Relaxed structures from a DFT study of these cases:
- rutile TiO2 with 1 Ga for Ti and 1 Ta for Ti in 16 formula units; lowest arrangement found, stress-free
- anatase TiO2 with 1 Ga for Ti and 1 Ta for Ti in 16 formula units; lowest arrangement found, stress-free
- α-PbO2-type TiO2 with 1 Ga for Ti and 1 Ta for Ti in 16 formula units; lowest arrangement found, stress-free

They can include metastable forms, forms that only their symmetry keeps from distorting, and reference structures, such as a clean host or a free molecule. Many lattices were held, and may come from another functional. Learned potentials proposed many of the starting structures, and made any amorphous part.

A crystal, started in the rutile structure (GaTaTi14O32), loosely relaxed in PBEsol with the lattice free:
{"group": "Fmm2", "cell": {"a": 12.999, "b": 13.031, "c": 11.799}, "sites": [["Ga", "4a", 0, 0, 0.9994], ["O", "8c", 0, 0.0971, 0.6265], ["O", "8c", 0, 0.0986, 0.8738], ["O", "8c", 0, 0.0987, 0.3781], ["O", "8c", 0, 0.0997, 0.1262], ["O", "8d", 0.1518, 0, 0.7512], ["O", "8d", 0.1524, 0, 0.5006], ["O", "8d", 0.1532, 0, 0.0016], ["O", "8d", 0.1533, 0, 0.2509], ["O", "16e", 0.0977, 0.2496, 0.001], ["O", "16e", 0.0978, 0.2498, 0.2508], ["O", "16e", 0.2493, 0.1522, 0.626], ["O", "16e", 0.2498, 0.1522, 0.8759], ["Ta", "4a", 0, 0, 0.2547], ["Ti", "4a", 0, 0, 0.5067], ["Ti", "4a", 0, 0, 0.7502], ["Ti", "8b", 0.25, 0.25, 0.2485], ["Ti", "8b", 0.25, 0.25, 0.4985], ["Ti", "8c", 0, 0.2426, 0.8749], ["Ti", "8c", 0, 0.2467, 0.1244], ["Ti", "8d", 0.2447, 0, 0.8764], ["Ti", "8d", 0.2485, 0, 0.6229]]}

A crystal, started in the rutile structure (GaTaTi14O32), loosely relaxed in PBEsol with the lattice free:
{"group": "Cm", "cell": {"a": 11.809, "b": 13.024, "c": 8.79, "beta": 132.2}, "sites": [["Ga", "2a", 0.4985, 0.5, 0.9977], ["O", "2a", 0.0254, 0.5, 0.8042], ["O", "2a", 0.0264, 0, 0.8007], ["O", "2a", 0.2215, 0.5, 0.1932], ["O", "2a", 0.2249, 0, 0.1981], ["O", "2a", 0.2726, 0.5, 0.7999], ["O", "2a", 0.2759, 0, 0.8045], ["O", "2a", 0.4702, 0.5, 0.1946], ["O", "2a", 0.4715, 0, 0.1952], ["O", "4b", 0.0269, 0.2499, 0.305], ["O", "4b", 0.2212, 0.2496, 0.6936], ["O", "4b", 0.2485, 0.3476, 0.9983], ["O", "4b", 0.2485, 0.1519, 0], ["O", "4b", 0.2489, 0.4027, 0.4998], ["O", "4b", 0.2508, 0.0986, 0.4992], ["O", "4b", 0.2767, 0.2503, 0.3046], ["O", "4b", 0.4713, 0.2499, 0.6939], ["O", "4b", 0.4975, 0.4012, 0.4994], ["O", "4b", 0.4986, 0.1523, 0.0002], ["O", "4b", 0.4989, 0.3469, 0.9988], ["O", "4b", 0.4994, 0.0977, 0.4994], ["Ta", "2a", 0.121, 0, 0.492], ["Ti", "2a", 0.0058, 0.5, 0.0081], ["Ti", "2a", 0.1331, 0.5, 0.5155], ["Ti", "2a", 0.2399, 0.5, 0.9928], ["Ti", "2a", 0.2573, 0, 0.0063], ["Ti", "2a", 0.3716, 0, 0.4844], ["Ti", "2a", 0.3806, 0.5, 0.5187], ["Ti", "4b", 0.0043, 0.252, 0.4995], ["Ti", "4b", 0.1288, 0.2481, 0.9993], ["Ti", "4b", 0.2547, 0.2521, 0.4991], ["Ti", "4b", 0.38, 0.2522, 0.9993]]}

A crystal, started in the rutile structure (GaTaTi14O32), loosely relaxed in PBEsol with the lattice free:
{"group": "Cm", "cell": {"a": 11.814, "b": 13.009, "c": 8.793, "beta": 132.19}, "sites": [["Ga", "2a", 0.0019, 0, 0.5044], ["O", "2a", 0.0968, 0.5, 0.1989], ["O", "2a", 0.0977, 0, 0.1962], ["O", "2a", 0.1536, 0, 0.8093], ["O", "2a", 0.1539, 0.5, 0.8064], ["O", "2a", 0.347, 0, 0.1955], ["O", "2a", 0.3506, 0.5, 0.1981], ["O", "2a", 0.401, 0, 0.8062], ["O", "2a", 0.4038, 0.5, 0.8088], ["O", "4b", 0.0983, 0.2489, 0.6982], ["O", "4b", 0.1253, 0.3468, 0.0018], ["O", "4b", 0.1255, 0.1517, 0.0023], ["O", "4b", 0.1255, 0.4029, 0.5026], ["O", "4b", 0.1276, 0.0987, 0.5024], ["O", "4b", 0.152, 0.2497, 0.3053], ["O", "4b", 0.3489, 0.2506, 0.6988], ["O", "4b", 0.3731, 0.4016, 0.501], ["O", "4b", 0.3743, 0.3478, 0.0014], ["O", "4b", 0.3755, 0.0969, 0.5024], ["O", "4b", 0.3758, 0.1523, 0.0018], ["O", "4b", 0.4023, 0.2502, 0.3059], ["Ta", "2a", 0.1272, 0.5, 0.0055], ["Ti", "2a", 0.1231, 0, 0.9968], ["Ti", "2a", 0.2452, 0.5, 0.5056], ["Ti", "2a", 0.2547, 0, 0.4997], ["Ti", "2a", 0.3685, 0, 0.9991], ["Ti", "2a", 0.3821, 0.5, 0.0078], ["Ti", "2a", 0.4987, 0, 0.4994], ["Ti", "4b", 0.1208, 0.242, 0.493], ["Ti", "4b", 0.2454, 0.2467, 0.9903], ["Ti", "4b", 0.3709, 0.2584, 0.4935], ["Ti", "4b", 0.4931, 0.2533, 0.9903]]}

A crystal, started in the rutile structure (GaTaTi14O32), relaxed in PBEsol with the lattice free:
{"group": "Fmmm", "cell": {"a": 11.798, "b": 12.996, "c": 13.031}, "sites": [["Ga", "4a", 0, 0, 0], ["O", "8h", 0, 0.1523, 0], ["O", "8h", 0, 0.1534, 0.5], ["O", "16k", 0.25, 0.098, 0.25], ["O", "16m", 0, 0.0975, 0.25], ["O", "16n", 0.1268, 0, 0.0986], ["O", "16n", 0.1269, 0, 0.4018], ["O", "16o", 0.2495, 0.1524, 0.5], ["O", "32p", 0.1249, 0.2497, 0.1522], ["Ta", "4b", 0, 0, 0.5], ["Ti", "8c", 0, 0.25, 0.25], ["Ti", "8f", 0.25, 0.25, 0.25], ["Ti", "8g", 0.248, 0, 0], ["Ti", "16n", 0.1253, 0, 0.2434], ["Ti", "16o", 0.1255, 0.2446, 0]]}

A crystal, started in the rutile structure (GaTaTi14O32), relaxed in r2SCAN+rVV10 with the lattice free:
{"group": "Fmmm", "cell": {"a": 11.839, "b": 12.972, "c": 13.001}, "sites": [["Ga", "4a", 0, 0, 0], ["O", "8h", 0, 0.1519, 0], ["O", "8h", 0, 0.1534, 0.5], ["O", "16k", 0.25, 0.098, 0.25], ["O", "16m", 0, 0.0976, 0.25], ["O", "16n", 0.1264, 0, 0.0985], ["O", "16n", 0.1266, 0, 0.4017], ["O", "16o", 0.2495, 0.1523, 0.5], ["O", "32p", 0.1249, 0.2497, 0.1521], ["Ta", "4b", 0, 0, 0.5], ["Ti", "8c", 0, 0.25, 0.25], ["Ti", "8f", 0.25, 0.25, 0.25], ["Ti", "8g", 0.2474, 0, 0], ["Ti", "16n", 0.1253, 0, 0.2438], ["Ti", "16o", 0.1254, 0.2444, 0]]}

A crystal, started in the rutile structure (GaTaTi14O32), relaxed in LDA with the lattice free:
{"group": "Fmmm", "cell": {"a": 11.718, "b": 12.882, "c": 12.914}, "sites": [["Ga", "4a", 0, 0, 0], ["O", "8h", 0, 0.1516, 0], ["O", "8h", 0, 0.1537, 0.5], ["O", "16k", 0.25, 0.0982, 0.25], ["O", "16m", 0, 0.0977, 0.2502], ["O", "16n", 0.1266, 0, 0.0988], ["O", "16n", 0.1271, 0, 0.4013], ["O", "16o", 0.249, 0.1521, 0.5], ["O", "32p", 0.1249, 0.2497, 0.152], ["Ta", "4b", 0, 0, 0.5], ["Ti", "8c", 0, 0.25, 0.25], ["Ti", "8f", 0.25, 0.25, 0.25], ["Ti", "8g", 0.2472, 0, 0], ["Ti", "16n", 0.1253, 0, 0.2441], ["Ti", "16o", 0.1255, 0.2444, 0]]}

A crystal, started in the columbite structure (1 Ga, 32 O, 1 Ta and 14 Ti atoms), loosely relaxed in PBEsol with the lattice free:
48
Lattice="4.5527 5.5125 0.002 4.5444 -5.5057 -0.0022 0.0003 -0.0038 -9.7838" pbc="T T T"
O 3.314 -3.416 -9.382
O 3.509 -0.659 -9.38
O 8.067 -0.646 -9.383
O 3.312 2.087 -9.381
Ti 4.521 -4.587 -8.587
Ti 6.783 -1.755 -8.595
Ti 4.578 0.977 -8.585
Ti 2.321 -1.798 -8.481
O 5.603 -0.656 -7.757
O 5.76 -3.396 -7.742
O 1.04 -0.651 -7.709
O 5.791 2.1 -7.727
O 3.518 0.646 -6.955
O 3.296 -2.13 -6.935
O 8.066 0.643 -6.931
O 3.317 3.401 -6.946
Ga 4.569 -0.902 -6.107
Ta 2.253 1.811 -6.09
Ti 6.856 1.806 -6.114
Ti 4.543 4.537 -6.101
O 5.81 -2.125 -5.257
O 1.018 0.619 -5.258
O 5.606 0.67 -5.263
O 5.776 3.414 -5.275
O 3.31 -3.403 -4.477
O 3.499 -0.645 -4.476
O 8.048 -0.65 -4.478
O 3.336 2.108 -4.467
Ti 2.3 -1.764 -3.698
Ti 4.503 -4.547 -3.598
Ti 6.811 -1.768 -3.639
Ti 4.611 0.948 -3.648
O 5.779 -3.414 -2.829
O 1.032 -0.657 -2.83
O 5.585 -0.642 -2.825
O 5.787 2.098 -2.821
O 3.312 -2.103 -2.045
O 3.514 0.643 -2.035
O 8.048 0.656 -2.027
O 3.316 3.397 -2.029
Ti 4.508 -0.969 -1.208
Ti 2.287 1.782 -1.219
Ti 6.809 1.823 -1.201
Ti 4.585 4.514 -1.216
O 5.777 -2.099 -0.404
O 1.042 0.641 -0.388
O 5.598 0.65 -0.389
O 5.793 3.397 -0.385

A crystal, started in the columbite structure (1 Ga, 32 O, 1 Ta and 14 Ti atoms), loosely relaxed in PBEsol with the lattice free:
48
Lattice="4.5528 5.5109 0.0038 4.5446 -5.5041 0.0021 -0.0063 -0.0015 -9.785" pbc="T T T"
O 3.352 -3.382 -9.363
O 3.524 -0.592 -9.327
O 8.076 -0.621 -9.335
O 3.341 2.132 -9.33
Ti 4.598 -4.522 -8.519
Ga 2.274 -1.835 -8.499
Ti 6.887 -1.75 -8.454
Ti 4.542 1.008 -8.449
O 5.813 -3.367 -7.679
O 1.038 -0.595 -7.673
O 5.611 -0.623 -7.68
O 5.797 2.125 -7.661
O 3.339 -2.08 -6.863
O 3.528 0.677 -6.866
O 8.089 0.687 -6.889
O 3.345 3.434 -6.88
Ti 4.545 -0.963 -6.077
Ti 2.269 1.83 -6.052
Ti 6.871 1.819 -6.067
Ti 4.621 4.61 -6.114
O 5.811 -2.074 -5.232
O 1.065 0.686 -5.222
O 5.619 0.692 -5.238
O 5.803 3.441 -5.238
O 3.331 -3.373 -4.443
O 3.533 -0.619 -4.436
O 8.083 -0.605 -4.435
O 3.334 2.142 -4.441
Ti 2.261 -1.749 -3.666
Ti 4.607 1.016 -3.67
Ti 4.559 -4.504 -3.595
Ti 6.896 -1.748 -3.64
O 5.799 -3.375 -2.768
O 1.064 -0.623 -2.797
O 5.63 -0.603 -2.8
O 5.802 2.134 -2.791
O 3.326 -2.089 -2.023
O 3.544 0.684 -2.007
O 8.079 0.697 -1.993
O 3.342 3.435 -2
Ti 2.308 1.829 -1.175
Ti 6.85 1.817 -1.159
Ti 4.601 4.55 -1.151
Ta 4.549 -0.923 -1.141
O 1.076 0.678 -0.353
O 5.811 3.434 -0.371
O 5.836 -2.087 -0.332
O 5.61 0.68 -0.335

A crystal, started in the columbite structure (1 Ga, 32 O, 1 Ta and 14 Ti atoms), loosely relaxed in PBEsol with the lattice free:
48
Lattice="4.5499 5.5086 0.0087 4.5482 -5.5072 0.0066 -0.0165 -0.0019 -9.7829" pbc="T T T"
O 3.311 -3.42 -9.377
O 3.484 -0.659 -9.374
O 8.048 -0.659 -9.384
O 3.297 2.088 -9.389
Ti 4.547 -4.588 -8.564
Ti 2.257 -1.795 -8.519
Ti 6.808 -1.767 -8.525
Ti 4.52 0.976 -8.536
O 5.58 -0.654 -7.77
O 5.759 -3.407 -7.738
O 1.017 -0.654 -7.728
O 5.773 2.102 -7.726
O 3.27 -2.138 -6.948
O 8.054 0.633 -6.929
O 3.483 0.663 -6.943
O 3.304 3.405 -6.94
Ga 4.542 -0.924 -6.149
Ti 2.196 1.795 -6.146
Ti 6.885 1.838 -6.143
Ti 4.527 4.526 -6.079
O 5.788 -2.132 -5.275
O 1.022 0.635 -5.286
O 5.612 0.648 -5.283
O 5.761 3.398 -5.247
O 3.305 -3.409 -4.485
O 3.506 -0.655 -4.479
O 8.045 -0.658 -4.475
O 3.284 2.11 -4.502
Ti 2.291 -1.78 -3.669
Ti 6.76 -1.807 -3.712
Ta 4.562 0.963 -3.67
Ti 4.531 -4.553 -3.649
O 5.775 -3.417 -2.827
O 1.036 -0.662 -2.844
O 5.577 -0.652 -2.825
O 5.804 2.113 -2.806
O 3.318 3.384 -2.058
O 3.325 -2.102 -2.039
O 3.487 0.63 -2.037
O 8.056 0.646 -2.03
Ti 4.526 -0.992 -1.159
Ti 2.249 1.816 -1.197
Ti 4.542 4.5 -1.232
Ti 6.849 1.782 -1.146
O 5.788 -2.115 -0.391
O 1.043 0.644 -0.395
O 5.584 0.644 -0.391
O 5.793 3.393 -0.389

A crystal, started in the columbite structure (1 Ga, 32 O, 1 Ta and 14 Ti atoms), loosely relaxed in PBEsol with the lattice free:
48
Lattice="4.5512 5.5093 0.0012 4.5481 -5.5067 0.001 -0.0023 -0.0001 -9.7851" pbc="T T T"
O 3.267 -3.397 -9.374
O 8.033 -0.683 -9.378
O 3.509 -0.649 -9.371
O 3.308 2.084 -9.373
Ga 4.564 -4.616 -8.568
Ti 2.267 -1.806 -8.623
Ti 4.494 0.927 -8.563
Ti 6.784 -1.816 -8.5
O 5.801 -3.391 -7.704
O 1.054 -0.689 -7.709
O 5.578 -0.652 -7.692
O 5.744 2.094 -7.715
O 3.299 -2.124 -6.926
O 3.504 0.634 -6.916
O 8.074 0.622 -6.924
O 3.31 3.396 -6.912
Ti 4.509 -0.972 -6.076
Ti 2.225 1.782 -6.139
Ta 6.824 1.773 -6.101
Ti 4.572 4.517 -6.113
O 5.765 -2.104 -5.267
O 1.032 0.636 -5.266
O 5.789 3.393 -5.257
O 5.559 0.626 -5.246
O 3.325 -3.413 -4.462
O 3.484 -0.67 -4.469
O 8.044 -0.655 -4.499
O 3.299 2.099 -4.466
Ti 6.831 -1.801 -3.678
Ti 4.585 -4.578 -3.626
Ti 2.273 -1.791 -3.574
Ti 4.5 0.989 -3.593
O 5.77 -3.417 -2.823
O 1.021 -0.651 -2.825
O 5.577 -0.664 -2.825
O 5.779 2.101 -2.829
O 3.314 -2.109 -2.022
O 3.494 0.641 -2.022
O 8.049 0.635 -2.032
O 3.301 3.404 -2.046
Ti 4.592 -0.967 -1.216
Ti 2.229 1.773 -1.178
Ti 6.853 1.772 -1.156
Ti 4.482 4.527 -1.185
O 5.778 -2.119 -0.373
O 1.041 0.637 -0.409
O 5.574 0.628 -0.377
O 5.774 3.394 -0.394

A crystal, started in the columbite structure (1 Ga, 32 O, 1 Ta and 14 Ti atoms), loosely relaxed in PBEsol with the lattice free:
48
Lattice="4.5483 5.5073 0.004 4.5488 -5.5078 0.0018 -0.0063 -0.002 -9.7874" pbc="T T T"
O 3.296 -3.402 -9.388
O 3.495 -0.654 -9.405
O 8.043 -0.652 -9.4
O 3.291 2.099 -9.406
Ti 4.538 -4.515 -8.651
Ti 2.287 -1.815 -8.616
Ti 6.778 -1.793 -8.626
Ti 4.574 0.961 -8.605
O 5.761 -3.416 -7.757
O 1.045 -0.654 -7.766
O 5.575 -0.663 -7.75
O 5.763 2.1 -7.73
O 3.3 -2.11 -6.965
O 3.495 0.641 -6.952
O 8.051 0.641 -6.963
O 3.283 3.386 -6.979
Ti 4.523 -0.97 -6.138
Ti 2.262 1.761 -6.145
Ti 6.822 1.781 -6.125
Ta 4.542 4.547 -6.124
O 5.772 -2.102 -5.308
O 1.024 0.636 -5.311
O 5.586 0.65 -5.314
O 5.794 3.379 -5.29
O 3.313 -3.416 -4.513
O 3.499 -0.667 -4.52
O 8.021 -0.65 -4.503
O 3.308 2.104 -4.537
Ti 6.756 -1.84 -3.671
Ti 4.571 0.991 -3.689
Ti 4.487 -4.543 -3.594
Ti 2.321 -1.788 -3.628
O 5.784 -3.399 -2.86
O 1.024 -0.656 -2.872
O 5.578 -0.647 -2.866
O 5.77 2.099 -2.885
O 3.328 -2.09 -2.068
O 8.068 0.628 -2.058
O 3.498 0.651 -2.08
O 3.297 3.392 -2.069
Ti 4.524 4.539 -1.253
Ti 4.566 -0.917 -1.226
Ti 2.301 1.783 -1.238
Ga 6.794 1.84 -1.236
O 5.773 -2.112 -0.42
O 5.552 0.623 -0.393
O 1.043 0.652 -0.423
O 5.761 3.416 -0.398

A crystal, started in the columbite structure (GaTaTi14O32), relaxed in PBEsol with the lattice free:
{"group": "C2", "cell": {"a": 9.099, "b": 11.013, "c": 9.787, "beta": 90.19}, "sites": [["Ga", "2b", 0, 0.9197, 0.5], ["O", "4c", 0.1132, 0.4416, 0.666], ["O", "4c", 0.1134, 0.5589, 0.9149], ["O", "4c", 0.1141, 0.9412, 0.1653], ["O", "4c", 0.1143, 0.5587, 0.4167], ["O", "4c", 0.1144, 0.9415, 0.668], ["O", "4c", 0.1149, 0.0592, 0.9159], ["O", "4c", 0.1155, 0.0608, 0.4135], ["O", "4c", 0.1165, 0.4418, 0.1665], ["O", "4c", 0.1344, 0.69, 0.1656], ["O", "4c", 0.1352, 0.1905, 0.1627], ["O", "4c", 0.1354, 0.3093, 0.4149], ["O", "4c", 0.1354, 0.8093, 0.9157], ["O", "4c", 0.1362, 0.1909, 0.6659], ["O", "4c", 0.1363, 0.6923, 0.6656], ["O", "4c", 0.1374, 0.8074, 0.4154], ["O", "4c", 0.138, 0.3072, 0.9143], ["Ta", "2a", 0, 0.4118, 0], ["Ti", "2a", 0, 0.9119, 0], ["Ti", "2b", 0, 0.4113, 0.5], ["Ti", "4c", 0.0011, 0.589, 0.2562], ["Ti", "4c", 0.0017, 0.089, 0.2484], ["Ti", "4c", 0.2422, 0.8376, 0.2586], ["Ti", "4c", 0.2428, 0.8374, 0.7461], ["Ti", "4c", 0.2475, 0.1642, 0.5015], ["Ti", "4c", 0.2494, 0.6626, 0.0011]]}

A crystal, started in the columbite structure (GaTaTi14O32), loosely relaxed in r2SCAN+rVV10 with the lattice free:
{"group": "C2", "cell": {"a": 9.09, "b": 11.013, "c": 9.795, "beta": 90.17}, "sites": [["Ga", "2b", 0, 0.9196, 0.5], ["O", "4c", 0.1137, 0.4418, 0.6657], ["O", "4c", 0.1138, 0.5585, 0.9148], ["O", "4c", 0.1144, 0.9417, 0.1651], ["O", "4c", 0.1147, 0.5584, 0.4163], ["O", "4c", 0.1147, 0.9419, 0.6673], ["O", "4c", 0.1153, 0.059, 0.9157], ["O", "4c", 0.1157, 0.0601, 0.4137], ["O", "4c", 0.1166, 0.4422, 0.1661], ["O", "4c", 0.1339, 0.6906, 0.1654], ["O", "4c", 0.1348, 0.191, 0.1626], ["O", "4c", 0.1351, 0.3088, 0.4147], ["O", "4c", 0.1351, 0.809, 0.9155], ["O", "4c", 0.1358, 0.1913, 0.6655], ["O", "4c", 0.1359, 0.6925, 0.6655], ["O", "4c", 0.1365, 0.8073, 0.4154], ["O", "4c", 0.1376, 0.3069, 0.9141], ["Ta", "2a", 0, 0.4114, 0], ["Ti", "2a", 0, 0.912, 0], ["Ti", "2b", 0, 0.4112, 0.5], ["Ti", "4c", 0.001, 0.5891, 0.2558], ["Ti", "4c", 0.0017, 0.0889, 0.2489], ["Ti", "4c", 0.2419, 0.8377, 0.2589], ["Ti", "4c", 0.2427, 0.8378, 0.746], ["Ti", "4c", 0.2477, 0.1638, 0.5013], ["Ti", "4c", 0.2496, 0.6625, 0.001]]}

A crystal, started in the columbite structure (GaTaTi14O32), loosely relaxed in LDA with the lattice free:
{"group": "C2", "cell": {"a": 9.029, "b": 10.906, "c": 9.717, "beta": 90.21}, "sites": [["Ga", "2b", 0, 0.9198, 0.5], ["O", "4c", 0.1131, 0.4416, 0.6663], ["O", "4c", 0.1133, 0.5589, 0.9147], ["O", "4c", 0.114, 0.9418, 0.668], ["O", "4c", 0.1142, 0.9417, 0.1653], ["O", "4c", 0.1144, 0.5581, 0.4171], ["O", "4c", 0.1148, 0.059, 0.916], ["O", "4c", 0.1155, 0.0603, 0.4135], ["O", "4c", 0.1167, 0.4424, 0.1668], ["O", "4c", 0.1343, 0.6904, 0.1656], ["O", "4c", 0.1351, 0.1913, 0.1626], ["O", "4c", 0.1354, 0.3089, 0.4148], ["O", "4c", 0.1356, 0.8091, 0.9159], ["O", "4c", 0.1364, 0.6923, 0.6657], ["O", "4c", 0.1365, 0.1912, 0.666], ["O", "4c", 0.1367, 0.8071, 0.4161], ["O", "4c", 0.1387, 0.3069, 0.9137], ["Ta", "2a", 0, 0.4116, 0], ["Ti", "2a", 0, 0.9128, 0], ["Ti", "2b", 0, 0.4117, 0.5], ["Ti", "4c", 0.0012, 0.5885, 0.2563], ["Ti", "4c", 0.0015, 0.0885, 0.2487], ["Ti", "4c", 0.2419, 0.837, 0.2587], ["Ti", "4c", 0.243, 0.8369, 0.7463], ["Ti", "4c", 0.2477, 0.1646, 0.5012], ["Ti", "4c", 0.2491, 0.6632, 0.0009]]}
